Relaxed crystal structures

CaNi5As3 (Cmcm), relaxed in r2SCAN:
{"group": "Cmcm", "cell": {"a": 3.676, "b": 12.1, "c": 11.727}, "sites": [["Ca", "4c", 0, 0.1619, 0.25], ["Ni", "4a", 0, 0, 0], ["Ni", "8f", 0, 0.806, 0.068], ["Ni", "8f", 0, 0.4524, 0.1443], ["As", "8f", 0, 0.6213, 0.0443], ["As", "4c", 0, 0.8846, 0.25]]}

CaNi5Ge3 (Cmcm), relaxed in r2SCAN:
{"group": "Cmcm", "cell": {"a": 3.725, "b": 12.036, "c": 11.655}, "sites": [["Ca", "4c", 0, 0.1663, 0.25], ["Ni", "4a", 0, 0, 0], ["Ni", "8f", 0, 0.8072, 0.0643], ["Ni", "8f", 0, 0.4471, 0.1423], ["Ge", "8f", 0, 0.6201, 0.0459], ["Ge", "4c", 0, 0.8927, 0.25]]}

SrNi5Ge3 (Cmcm), no spin, relaxed in r2SCAN:
{"group": "Cmcm", "cell": {"a": 3.762, "b": 12.084, "c": 11.847}, "sites": [["Sr", "4c", 0, 0.1674, 0.25], ["Ni", "4a", 0, 0, 0], ["Ni", "8f", 0, 0.8079, 0.0641], ["Ni", "8f", 0, 0.4485, 0.1431], ["Ge", "8f", 0, 0.62, 0.0406], ["Ge", "4c", 0, 0.8947, 0.25]]}

CaNi2Si4 (I4/mmm), relaxed in r2SCAN:
{"group": "I4/mmm", "cell": {"a": 6.906, "c": 5.269}, "sites": [["Ca", "2a", 0, 0, 0], ["Ni", "4d", 0, 0.5, 0.25], ["Si", "8j", 0.2578, 0.5, 0]]}
